Relaxed structures from a DFT study of In on Ga's site next to interstitial Ga in Ga2O3 (C2/m); on the Ga site with 6 O at 1.94 to 2.07 Å

They can include metastable forms, forms that only their symmetry keeps from distorting, and reference structures, such as a clean host or a free molecule. Many lattices were held, and may come from another functional. Learned potentials proposed many of the starting structures, and made any amorphous part.

A supercell with the defect (68 Ga, 1 In and 102 O atoms, charge +1), relaxed in r2SCAN:
171
Lattice="-3.3507 -4.5598 -11.2842 -1.3888 -12.1593 5.641 -10.8679 6.0797 -5.6454" pbc="T T T"
Ga -13.54 -1.501 -15.257
Ga -13.504 1.53 -15.25
O -13.033 -4.573 -13.505
O -12.992 -1.536 -13.51
O -13.055 1.541 -13.476
Ga -10.185 -3.056 -12.977
Ga -10.148 -0.022 -12.946
O -9.174 -4.565 -12.655
O -9.165 -1.551 -12.673
Ga -13.399 -3.044 -12.357
Ga -13.411 -6.06 -12.297
Ga -13.33 -0.018 -12.345
O -11.5 -6.077 -11.66
O -11.507 -3.05 -11.668
O -11.497 0.01 -11.651
O -5.373 -4.554 -11.583
O -7.42 -6.067 -11.011
O -13.585 -4.555 -10.961
O -7.426 -3.058 -10.974
O -13.572 -1.514 -10.963
O -13.594 -7.624 -10.922
Ga -11.706 -7.636 -10.269
Ga -11.699 -4.548 -10.286
Ga -11.712 -1.489 -10.281
Ga -11.686 -10.664 -10.225
Ga -5.572 -6.086 -10.211
Ga -5.552 -3.028 -10.226
Ga -11.688 1.527 -10.221
O -9.823 -1.471 -9.967
O -9.815 -7.653 -9.921
O -3.662 -6.05 -9.888
O -9.795 -4.547 -9.878
O -9.786 1.508 -9.902
Ga -8.84 -6.12 -9.835
Ga -8.831 -2.977 -9.774
Ga -8.771 -9.161 -9.658
Ga -8.766 0.002 -9.63
O -12.151 -6.093 -9.209
O -12.136 -3.004 -9.178
O -12.053 -12.175 -9.063
O -12.08 -9.149 -9.093
O -5.829 -7.622 -9.09
O -5.852 -1.498 -9.105
O -12.072 0.007 -9.084
O -12.065 3.04 -9.067
O -5.946 -4.531 -8.961
O -7.972 -6.253 -8.233
O -8.1 -2.774 -8.096
O -8.287 -12.199 -7.854
O -8.268 -9.259 -7.908
O -8.314 0.022 -7.855
Ga -7.848 -4.542 -7.477
Ga -11.908 -6.14 -7.422
Ga -11.799 -2.947 -7.399
Ga -5.428 -13.686 -7.289
Ga -5.437 -10.645 -7.316
Ga -11.606 -9.158 -7.323
Ga -5.413 -7.611 -7.307
Ga -5.11 -4.54 -7.277
Ga -5.47 -1.502 -7.323
Ga -11.569 0.005 -7.315
Ga -11.571 3.037 -7.301
O -10.763 -7.544 -7.098
O -11.03 -4.569 -7.141
O -10.606 -1.561 -7.076
O -4.436 -12.164 -7.028
O -10.565 -10.646 -7.02
O -4.43 -9.135 -7.028
O -4.337 -6.143 -7.04
O -4.34 -2.93 -7.032
O -10.573 1.519 -7.029
O -10.569 4.553 -7.007
Ga -8.64 -13.704 -6.707
Ga -8.649 -10.689 -6.683
In -8.709 -7.564 -6.739
Ga -2.468 -3.001 -6.662
Ga -8.692 -1.502 -6.72
Ga -8.672 1.525 -6.691
O -6.761 -13.691 -6.001
O -6.752 -10.655 -5.991
O -12.895 -9.13 -5.975
Ga -9.561 -4.57 -6
O -6.536 -4.543 -6.043
O -6.794 -1.541 -6.015
O -6.788 1.519 -5.997
O -6.685 -7.571 -5.944
O -12.982 -6.088 -5.922
O -8.822 -12.19 -5.294
O -8.815 -9.212 -5.254
O -2.698 -4.551 -5.296
O -2.707 -1.509 -5.261
O -8.845 0.006 -5.315
O -8.847 3.041 -5.276
O -8.898 -2.89 -5.177
O -8.873 -6.168 -5.045
Ga -6.913 -12.151 -4.609
Ga -6.916 -9.132 -4.575
Ga -13.091 -7.6 -4.56
Ga -6.899 -6.097 -4.552
Ga -6.928 -3.03 -4.619
Ga -6.96 -0.001 -4.619
Ga -6.957 3.031 -4.584
O -10.983 -4.547 -4.418
O -5.006 -12.155 -4.255
O -11.184 -7.653 -4.26
O -5.029 -3.042 -4.268
O -11.201 -1.462 -4.268
O -5.056 -0.004 -4.274
O -11.157 1.533 -4.29
O -5.031 -15.196 -4.242
O -5.008 -9.131 -4.244
O -5.001 -6.085 -4.245
Ga -4.006 -10.644 -3.957
Ga -10.152 -9.158 -3.964
Ga -4.008 -7.609 -3.975
Ga -4.018 -4.556 -3.985
Ga -4.058 -1.519 -3.986
Ga -10.158 0.033 -3.99
Ga -4.029 -13.676 -3.938
Ga -10.244 -6.173 -3.786
Ga -10.21 -2.917 -3.833
O -7.282 -4.545 -3.468
O -7.292 -1.516 -3.459
O -7.32 1.503 -3.454
O -7.293 -10.651 -3.435
O -7.269 -7.62 -3.411
O -3.471 -13.627 -2.181
O -3.534 -10.641 -2.173
O -9.689 -9.111 -2.191
O -3.541 -7.612 -2.192
O -3.549 -4.559 -2.214
O -3.519 -1.51 -2.238
O -3.523 1.501 -2.227
O -9.684 -6.087 -2.094
O -9.679 -3.043 -2.128
Ga -6.851 -10.63 -1.662
Ga -6.827 -4.544 -1.674
Ga -6.834 -1.516 -1.694
Ga -6.833 -7.593 -1.635
O -5.855 -12.15 -1.368
O -5.845 -9.121 -1.356
O -5.832 -6.067 -1.388
O -11.938 -4.566 -1.391
O -5.821 -3.027 -1.384
Ga -3.923 -6.072 -1.055
Ga -3.895 -3.038 -1.086
Ga -3.901 -0.006 -1.083
Ga -3.985 -12.144 -0.993
Ga -3.966 -9.111 -1.018
Ga -10.06 -7.629 -0.984
Ga -10.06 -4.563 -0.967
O -2.038 -6.076 -0.363
O -8.157 -4.568 -0.358
O -2.033 -3.034 -0.357
O -2.099 -9.074 -0.314
O -8.164 -7.614 -0.33
O -4.088 -4.548 0.333
O -4.118 -10.627 0.378
O -4.122 -7.582 0.366
O -10.22 -6.094 0.387
Ga -2.211 -10.631 1.029
Ga -2.196 -4.565 1.031
Ga -2.239 -7.58 1.055
O -6.447 -9.127 1.388
O -6.443 -6.102 1.356
Ga -5.459 -10.643 1.666
Ga -5.449 -7.61 1.671
O -2.456 -12.126 2.234
O -2.479 -9.139 2.206
O -2.577 -6.072 2.201
Ga -2.086 -12.162 4.032
